Relaxed structures: P-4m2 InGaSb2(100) [zincblende (110)] on F-43m NbRuSb(110)

1 cell of InGaSb2(100) on 1 of NbRuSb(110), with [010] along [1-10]; the film is strained by −2.2% and −3.7% in the plane and +2.4% along its normal. The learned potential PET-MAD placed the film on the substrate, for up to three pairs of terminations. DFT then relaxed up to 6 Å on each side of the interface, with the rest of the substrate held and the rest of the film rigid, and the same atoms of each slab alone.

The interface (5 Ga, 5 In, 11 Nb, 11 Ru and 21 Sb atoms), relaxed in r2SCAN+rVV10:
53
Lattice="4.3486 0 0 0 6.1499 0 0 0 60.48" pbc="T T F"
Sb 4.347 3.187 7.849
Nb 0 0.055 8.137
Ru 2.178 1.536 8.159
Nb 2.175 3.064 10.105
Ru 0 4.665 10.164
Sb 2.175 6.14 10.23
Sb 0 3.084 12.323
Nb 0 0.014 12.367
Ru 2.173 1.543 12.367
Sb 2.174 0 14.514
Nb 2.174 3.075 14.514
Ru 0 4.612 14.514
Nb 0 0 16.689
Ru 2.174 1.538 16.689
Sb 0 3.075 16.689
Sb 2.174 0 18.863
Nb 2.174 3.075 18.863
Ru 0 4.612 18.863
Nb 0 0 21.037
Ru 2.174 1.538 21.037
Sb 0 3.075 21.037
Sb 2.174 0 23.211
Nb 2.174 3.075 23.211
Ru 0 4.612 23.211
Nb 0 0.006 25.375
Ru 2.174 1.545 25.369
Sb 0 3.086 25.393
Sb 2.174 6.134 27.507
Nb 2.174 3.083 27.574
Ru 4.348 4.631 27.579
Ru 2.174 1.499 29.598
Nb 4.348 0.011 29.729
Sb 4.348 3.066 29.753
Sb 2.173 0.144 31.842
Ga 4.348 4.631 31.981
In 2.172 1.672 34.159
Sb 4.346 3.379 34.259
Sb 2.171 0.139 36.484
Ga 4.346 4.818 36.509
In 2.17 1.725 38.772
Sb 4.345 3.426 38.77
Sb 2.172 0.128 41.047
Ga 4.345 4.809 41.045
In 2.17 1.725 43.323
Sb 4.345 3.426 43.321
Sb 2.172 0.128 45.598
Ga 4.345 4.809 45.596
In 2.17 1.725 47.874
Sb 4.345 3.426 47.872
Sb 2.175 0.089 50.135
Ga 0.001 4.748 50.21
In 2.156 2.179 51.935
Sb 4.332 3.696 52.667

The strained slab of P-4m2 InGaSb2(100) [zincblende (110)] alone (5 Ga, 5 In and 10 Sb atoms), relaxed in r2SCAN+rVV10:
20
Lattice="4.3486 0 0 0 6.1499 0 0 0 34.56" pbc="T T F"
Sb 2.164 0.332 6.717
Ga 4.339 5.306 7.64
In 2.168 1.71 9.201
Sb 4.342 3.43 9.474
Sb 2.168 0.199 11.597
Ga 4.342 4.865 11.708
In 2.165 1.749 13.935
Sb 4.341 3.45 13.934
Sb 2.167 0.152 16.211
Ga 4.341 4.833 16.209
In 2.165 1.749 18.486
Sb 4.341 3.45 18.485
Sb 2.167 0.152 20.762
Ga 4.341 4.833 20.76
In 2.165 1.749 23.037
Sb 4.341 3.45 23.036
Sb 2.171 0.113 25.298
Ga 4.345 4.772 25.374
In 2.151 2.203 27.099
Sb 4.328 3.72 27.831

The interface (5 Ga, 5 In, 11 Nb, 11 Ru and 21 Sb atoms), relaxed in r2SCAN+rVV10:
53
Lattice="4.3486 0 0 0 6.1499 0 0 0 60.48" pbc="T T F"
Sb 4.347 3.187 7.726
Nb 0 0.055 8.014
Ru 2.178 1.536 8.036
Nb 2.175 3.064 9.983
Ru 0 4.665 10.042
Sb 2.175 6.14 10.108
Nb 0 0.014 12.245
Ru 2.173 1.543 12.244
Sb 0 3.084 12.2
Sb 2.174 0 14.392
Nb 2.174 3.075 14.392
Ru 0 4.612 14.392
Nb 0 0 16.566
Ru 2.174 1.538 16.566
Sb 0 3.075 16.566
Sb 2.174 0 18.74
Nb 2.174 3.075 18.74
Ru 0 4.612 18.74
Nb 0 0 20.914
Ru 2.174 1.538 20.914
Sb 0 3.075 20.914
Sb 2.174 0 23.089
Nb 2.174 3.075 23.089
Ru 0 4.612 23.089
Nb 0 0.007 25.254
Ru 2.174 1.545 25.252
Sb 0 3.086 25.267
Nb 2.174 3.074 27.446
Ru 0 4.633 27.448
Sb 2.174 6.131 27.395
Ru 2.174 1.481 29.498
Nb 0 0.006 29.633
Sb 0 3.051 29.577
Sb 2.174 0.238 31.817
In 0 4.508 32.018
Ga 2.174 1.461 34.167
Sb 0 2.947 34.257
Sb 2.174 0.151 36.487
In 0 4.601 36.503
Ga 2.174 1.527 38.77
Sb 0 2.996 38.772
Sb 2.174 0.144 41.046
In 4.347 4.593 41.047
Ga 2.174 1.527 43.321
Sb 0 2.996 43.323
Sb 2.174 0.144 45.597
In 4.347 4.593 45.599
Ga 2.174 1.527 47.872
Sb 0 2.996 47.874
Sb 2.178 0.09 50.075
In 0.003 4.498 50.27
Ga 2.166 1.973 51.888
Sb 4.343 3.156 52.783

The strained slab of P-4m2 InGaSb2(100) [zincblende (110)] alone (5 Ga, 5 In and 10 Sb atoms), relaxed in r2SCAN+rVV10:
20
Lattice="4.3486 0 0 0 6.1499 0 0 0 34.56" pbc="T T F"
Sb 2.16 0.451 6.737
In 4.332 5.089 7.482
Ga 2.176 1.51 9.195
Sb 0.002 2.999 9.284
Sb 2.173 0.187 11.529
In 4.347 4.627 11.552
Ga 2.173 1.551 13.809
Sb 4.348 3.02 13.811
Sb 2.172 0.168 16.085
In 4.346 4.617 16.087
Ga 2.173 1.551 18.361
Sb 4.348 3.02 18.363
Sb 2.172 0.168 20.637
In 4.346 4.617 20.638
Ga 2.173 1.551 22.912
Sb 4.348 3.02 22.914
Sb 2.176 0.114 25.115
In 0.002 4.522 25.31
Ga 2.164 1.997 26.928
Sb 4.341 3.18 27.823
